Relaxed structures from a DFT study of the gas-phase reaction CoCp(CO) + SiH3OH → CoH(OSiH3)Cp(CO); second reactant: a molecular model of a lone silanol, in its smallest model, surface modeled: silica

They can include metastable forms and fragments. Learned potentials proposed many of the starting structures.

A free molecule (6 C, 1 Co, 9 H, 2 O and 1 Si atoms, singlet), relaxed in ωB97X-D3(BJ):
19
pbc="F F F"
Co -0.41 0.232 0.129
C -0.418 -0.575 2.098
H -0.648 -0.019 3.007
C -1.378 -1.219 1.234
H -2.454 -1.266 1.395
C -0.666 -1.829 0.163
H -1.106 -2.391 -0.659
C 0.709 -1.493 0.308
H 1.51 -1.749 -0.383
C 0.853 -0.741 1.523
H 1.779 -0.287 1.873
C -1.533 1.612 0.215
O -2.224 2.509 0.212
H -0.903 0.133 -1.226
O 0.931 1.426 -0.41
Si 1.367 1.413 -1.968
H 1.783 0.055 -2.45
H 0.278 1.86 -2.894
H 2.529 2.328 -2.167

The reactants' complex (6 C, 1 Co, 9 H, 2 O and 1 Si atoms, triplet), relaxed in ωB97X-D3(BJ):
19
pbc="F F F"
Co -0.769 0.412 0.217
C -0.168 -0.345 2.19
H -0.209 0.254 3.1
C 0.936 -0.424 1.286
H 1.89 0.092 1.393
C 0.582 -1.337 0.248
H 1.216 -1.642 -0.585
C -0.729 -1.825 0.515
H -1.28 -2.545 -0.091
C -1.184 -1.221 1.721
H -2.154 -1.384 2.192
C -2.466 0.799 -0.286
O -3.588 0.871 -0.509
O 0.392 1.819 -1.116
H -0.217 2.378 -1.611
Si 1.662 1.153 -1.982
H 2.691 0.756 -1.002
H 2.187 2.199 -2.899
H 1.209 -0.01 -2.78
